Relaxed structures: I41md NbP(101) on Pnnm RuP2(001)

3 cells of NbP(101) on 2 of RuP2(001), with [13-1] along [110]; the film is strained by +2.1% and −0.8% in the plane and −0.4% along its normal. The learned potential PET-MAD placed the film on the substrate, for up to three pairs of terminations. DFT then relaxed up to 6 Å on each side of the interface, with the rest of the substrate held and the rest of the film rigid, and the same atoms of each slab alone.

The interface (24 Nb, 88 P and 32 Ru atoms), relaxed in r2SCAN+rVV10:
144
Lattice="5.1046 5.8914 0 -5.1046 5.8914 0 0 0 48" pbc="T T F"
Ru -2.553 2.946 6.587
Ru 2.552 2.946 6.587
P -3.33 5.131 6.566
P 1.774 5.131 6.566
P -1.776 6.649 6.572
P 3.329 6.649 6.572
P 0.832 2.203 7.852
P -0.827 3.684 7.85
Ru -5.1 5.889 7.913
Ru 0.004 5.889 7.913
P 0.832 8.095 7.852
P -0.827 9.575 7.85
Ru -2.552 2.946 9.335
Ru 2.553 2.946 9.335
P -3.372 5.144 9.316
P 1.733 5.144 9.316
P -1.73 6.64 9.317
P 3.375 6.64 9.317
Ru -5.102 5.892 10.742
Ru 0.003 5.892 10.742
P 0.828 2.209 10.754
P -0.828 3.681 10.753
P 0.828 8.101 10.754
P -0.828 9.573 10.753
Ru -2.552 2.946 12.188
Ru 2.552 2.946 12.188
P -3.38 5.147 12.188
P 1.724 5.147 12.188
P -1.724 6.636 12.188
P 3.38 6.636 12.188
Ru 0 0 13.632
P 0.828 2.201 13.632
P -0.828 3.69 13.632
Ru 0 5.891 13.632
P 0.828 8.093 13.632
P -0.828 9.581 13.632
Ru -2.552 2.946 15.077
Ru 2.552 2.946 15.077
P -3.38 5.147 15.077
P 1.724 5.147 15.077
P -1.724 6.636 15.077
P 3.38 6.636 15.077
Ru 0 0 16.521
P 0.828 2.201 16.521
P -0.828 3.69 16.521
Ru 0 5.891 16.521
P 0.828 8.093 16.521
P -0.828 9.581 16.521
Ru -2.552 2.946 17.966
Ru 2.552 2.946 17.966
P -3.38 5.147 17.966
P 1.724 5.147 17.966
P -1.724 6.636 17.966
P 3.38 6.636 17.966
Ru 0 0 19.41
P 0.828 2.201 19.41
P -0.828 3.69 19.41
Ru 0 5.891 19.41
P 0.828 8.093 19.41
P -0.828 9.581 19.41
Ru -2.552 2.946 20.855
Ru 2.552 2.946 20.855
P -3.38 5.147 20.855
P 1.724 5.147 20.855
P -1.724 6.636 20.855
P 3.38 6.636 20.855
Ru 0 0 22.299
P 0.828 2.201 22.299
P -0.828 3.69 22.299
Ru 0 5.891 22.299
P 0.828 8.093 22.299
P -0.828 9.581 22.299
Ru 2.554 2.952 23.712
P -3.386 5.145 23.734
P 1.733 5.149 23.735
P -1.717 6.649 23.719
Ru -2.552 2.946 23.763
P 3.377 6.64 23.759
P 0.804 2.209 25.151
P -0.844 3.69 25.211
Ru 0.028 5.905 25.185
Ru 5.082 5.883 25.177
P -0.806 9.58 25.201
P 0.87 8.104 25.27
Ru 2.542 2.958 26.51
P -3.302 5.18 26.504
P -1.721 6.719 26.49
Ru -2.522 2.979 26.698
P 1.645 5.119 26.69
P 3.398 6.579 26.791
P 0.962 2.125 27.918
Ru -0.357 5.534 27.961
Ru -4.939 5.776 27.996
P -0.784 3.345 28.444
P -1.348 9.564 28.419
P 0.912 9.278 28.532
P -2.21 5.948 29.571
P 1.118 5.9 29.648
Nb 2.726 7.805 30
P 4.402 6.012 30.052
Nb -0.567 7.727 30.126
Nb 1.054 1.733 30.267
Nb 2.793 4.461 30.929
Nb -0.571 4.553 30.862
Nb 1.154 10.439 30.858
P 1.122 8.152 31.93
P -0.684 2.285 31.98
P -2.266 8.094 31.952
P -2.293 4.973 32.744
P 1.095 4.941 32.766
P -0.606 10.83 32.787
Nb -4.005 6.778 33.303
Nb -0.588 6.772 33.306
Nb 2.79 6.76 33.29
Nb -0.607 3.602 34.103
Nb 2.806 3.58 34.09
Nb 1.112 9.49 34.089
P -0.6 1.305 35.156
P -2.301 7.196 35.156
P 1.102 7.196 35.156
P -2.301 4.022 35.953
P 1.102 4.022 35.953
P -0.6 9.913 35.953
Nb -4.001 5.83 36.472
Nb -0.598 5.83 36.472
Nb 2.805 5.83 36.472
Nb -0.598 2.674 37.282
Nb -2.299 8.566 37.282
Nb 1.104 8.566 37.282
P -2.301 6.249 38.3
P 1.102 6.249 38.3
P 4.505 6.249 38.3
P -2.299 3.09 39.183
P 1.104 3.09 39.183
P -0.597 8.981 39.183
Nb -4 4.949 39.688
Nb -0.597 4.949 39.688
Nb 2.806 4.949 39.688
Nb -0.596 1.655 40.319
Nb -2.297 7.547 40.319
Nb 1.106 7.547 40.319
P -2.308 5.47 41.52
P 1.095 5.47 41.52
P 4.498 5.47 41.52

The strained slab of I41md NbP(101) alone (24 Nb and 24 P atoms), relaxed in r2SCAN+rVV10:
48
Lattice="5.1046 5.8914 0 -5.1046 5.8914 0 0 0 25.6" pbc="T T F"
P -2.225 6.059 6.848
P 1.178 6.059 6.848
P 4.581 6.059 6.848
Nb 1.178 1.892 7.394
Nb -0.524 7.784 7.394
Nb 2.88 7.784 7.394
Nb -3.926 4.751 8.145
Nb -0.523 4.751 8.145
Nb 2.88 4.751 8.145
P -0.523 2.437 9.133
P -2.225 8.329 9.133
P 1.178 8.329 9.133
P -2.225 5.138 9.985
P 1.178 5.138 9.985
P -0.523 11.029 9.985
Nb -3.927 6.958 10.471
Nb -0.524 6.958 10.471
Nb 2.88 6.958 10.471
Nb -0.524 3.761 11.279
Nb 2.88 3.761 11.279
Nb 1.178 9.652 11.279
P -0.524 1.473 12.345
P -2.226 7.365 12.345
P 1.177 7.365 12.345
P -2.226 4.191 13.141
P 1.177 4.191 13.141
P -0.524 10.082 13.141
Nb -3.926 5.999 13.661
Nb -0.523 5.999 13.661
Nb 2.88 5.999 13.661
Nb -0.522 2.843 14.471
Nb -2.224 8.735 14.471
Nb 1.18 8.735 14.471
P -2.226 6.418 15.489
P 1.177 6.418 15.489
P 4.58 6.418 15.489
P -2.223 3.259 16.372
P 1.18 3.259 16.372
P -0.522 9.15 16.372
Nb -3.925 5.118 16.876
Nb -0.522 5.118 16.876
Nb 2.881 5.118 16.876
Nb -0.52 1.824 17.508
Nb -2.222 7.716 17.508
Nb 1.181 7.716 17.508
P -2.232 5.639 18.709
P 1.171 5.639 18.709
P 4.574 5.639 18.709

The interface (24 Nb, 88 P and 32 Ru atoms), relaxed in r2SCAN+rVV10:
144
Lattice="5.1046 5.8914 0 -5.1046 5.8914 0 0 0 48" pbc="T T F"
P -3.33 5.131 6.75
P 1.774 5.131 6.75
Ru -2.553 2.946 6.771
Ru 2.552 2.946 6.771
P -1.776 6.649 6.757
P 3.329 6.649 6.757
P 0.832 2.203 8.036
P -0.827 3.684 8.035
P 0.832 8.095 8.036
P -0.827 9.575 8.035
Ru -5.1 5.889 8.097
Ru 0.004 5.889 8.097
Ru -2.552 2.946 9.519
Ru 2.553 2.946 9.519
P -3.372 5.144 9.5
P 1.733 5.144 9.5
P -1.73 6.64 9.501
P 3.375 6.64 9.501
P 0.828 2.209 10.938
P -0.828 3.681 10.937
Ru -5.102 5.892 10.926
Ru 0.003 5.892 10.926
P 0.828 8.101 10.938
P -0.828 9.573 10.937
Ru -2.552 2.946 12.372
Ru 2.552 2.946 12.372
P -3.38 5.147 12.372
P 1.724 5.147 12.372
P -1.724 6.636 12.372
P 3.38 6.636 12.372
Ru 0 0 13.816
P 0.828 2.201 13.816
P -0.828 3.69 13.816
Ru 0 5.891 13.816
P 0.828 8.093 13.816
P -0.828 9.581 13.816
Ru -2.552 2.946 15.261
Ru 2.552 2.946 15.261
P -3.38 5.147 15.261
P 1.724 5.147 15.261
P -1.724 6.636 15.261
P 3.38 6.636 15.261
Ru 0 0 16.705
P 0.828 2.201 16.705
P -0.828 3.69 16.705
Ru 0 5.891 16.705
P 0.828 8.093 16.705
P -0.828 9.581 16.705
Ru -2.552 2.946 18.15
Ru 2.552 2.946 18.15
P -3.38 5.147 18.15
P 1.724 5.147 18.15
P -1.724 6.636 18.15
P 3.38 6.636 18.15
Ru 0 0 19.594
P 0.828 2.201 19.594
P -0.828 3.69 19.594
Ru 0 5.891 19.594
P 0.828 8.093 19.594
P -0.828 9.581 19.594
Ru -2.552 2.946 21.039
Ru 2.552 2.946 21.039
P -3.38 5.147 21.039
P 1.724 5.147 21.039
P -1.724 6.636 21.039
P 3.38 6.636 21.039
Ru 0 0 22.483
P 0.828 2.201 22.483
P -0.828 3.69 22.483
Ru 0 5.891 22.483
P 0.828 8.093 22.483
P -0.828 9.581 22.483
Ru 2.55 2.943 23.937
P -3.387 5.141 23.93
P 1.732 5.141 23.922
P -1.728 6.636 23.929
P 3.386 6.636 23.93
Ru 2.553 8.834 23.91
Ru 0.009 5.894 25.337
P 0.843 2.204 25.404
P -0.822 3.686 25.351
Ru 5.098 5.889 25.392
P 0.812 8.089 25.353
P -0.842 9.574 25.401
P -3.382 5.137 26.813
P 1.713 5.132 26.805
P -1.695 6.632 26.816
Ru -2.541 8.843 26.849
Ru 2.531 8.838 26.752
P 3.403 6.635 26.859
Ru -0.038 5.769 28.139
P -1.024 3.754 28.242
Ru -5.046 5.914 28.28
P 0.699 2.329 28.384
P 1.087 8.214 28.425
P -0.788 9.464 28.46
P -3.175 6.194 29.806
P 3.631 6.288 29.94
P 0.438 6.437 30.112
P 1.932 8.863 30.5
P 0.429 2.901 30.571
P -1.342 8.95 30.573
Nb -1.346 4.767 30.857
Nb 2.036 4.835 31.186
Nb 0.29 10.798 31.158
Nb -1.395 1.703 31.947
Nb -3.032 7.518 31.91
Nb 0.315 7.654 32.078
P -3.046 5.24 32.956
P 0.295 5.273 32.975
P 3.724 5.303 33.017
P 0.342 2.105 33.776
P -1.403 8.024 33.847
P 2.044 8.013 33.849
Nb -1.361 3.927 34.305
Nb 2.013 3.942 34.313
Nb 0.33 9.838 34.323
Nb -3.076 6.634 35.126
Nb 0.327 6.634 35.126
Nb 3.73 6.634 35.126
P -3.076 4.337 36.184
P 0.327 4.337 36.184
P 3.73 4.337 36.184
P 0.327 1.105 36.989
P -1.375 6.997 36.989
P 2.028 6.997 36.989
Nb -1.373 2.936 37.468
Nb 2.03 2.936 37.468
Nb 0.328 8.828 37.468
Nb -3.075 5.688 38.357
Nb 0.328 5.688 38.357
Nb 3.732 5.688 38.357
P 0.329 3.34 39.256
P -1.373 9.232 39.256
P 2.03 9.232 39.256
P -4.776 6.127 40.344
P -1.373 6.127 40.344
P 2.03 6.127 40.344
Nb -1.372 2.131 40.602
Nb -3.074 8.023 40.602
Nb 0.329 8.023 40.602
Nb -3.074 4.548 41.29
Nb 0.329 4.548 41.29
Nb 3.732 4.548 41.29

The strained slab of I41md NbP(101) alone (24 Nb and 24 P atoms), relaxed in r2SCAN+rVV10:
48
Lattice="5.1046 5.8914 0 -5.1046 5.8914 0 0 0 25.6" pbc="T T F"
P -3.075 6.295 7.083
P 0.328 6.295 7.083
P 3.731 6.295 7.083
P 0.328 3.049 7.902
P -1.374 8.94 7.902
P 2.029 8.94 7.902
Nb -1.374 4.878 8.32
Nb 2.029 4.878 8.32
Nb 0.328 10.77 8.32
Nb -1.374 1.691 9.132
Nb -3.075 7.582 9.132
Nb 0.328 7.582 9.132
P -3.075 5.272 10.207
P 0.328 5.272 10.207
P 3.731 5.272 10.207
P 0.328 2.082 11.049
P -1.374 7.973 11.049
P 2.029 7.973 11.049
Nb -1.374 3.912 11.557
Nb 2.029 3.912 11.557
Nb 0.328 9.803 11.557
Nb -3.075 6.622 12.362
Nb 0.328 6.622 12.362
Nb 3.731 6.622 12.362
P -3.075 4.324 13.42
P 0.328 4.324 13.42
P 3.731 4.324 13.42
P 0.327 1.093 14.225
P -1.374 6.984 14.225
P 2.029 6.984 14.225
Nb -1.373 2.924 14.704
Nb 2.03 2.924 14.704
Nb 0.329 8.815 14.704
Nb -3.074 5.676 15.593
Nb 0.329 5.676 15.593
Nb 3.732 5.676 15.593
P 0.33 3.328 16.492
P -1.372 9.219 16.492
P 2.031 9.219 16.492
P -4.775 6.114 17.581
P -1.372 6.114 17.581
P 2.031 6.114 17.581
Nb -1.371 2.119 17.838
Nb -3.073 8.01 17.838
Nb 0.33 8.01 17.838
Nb -3.073 4.536 18.527
Nb 0.33 4.536 18.527
Nb 3.733 4.536 18.527
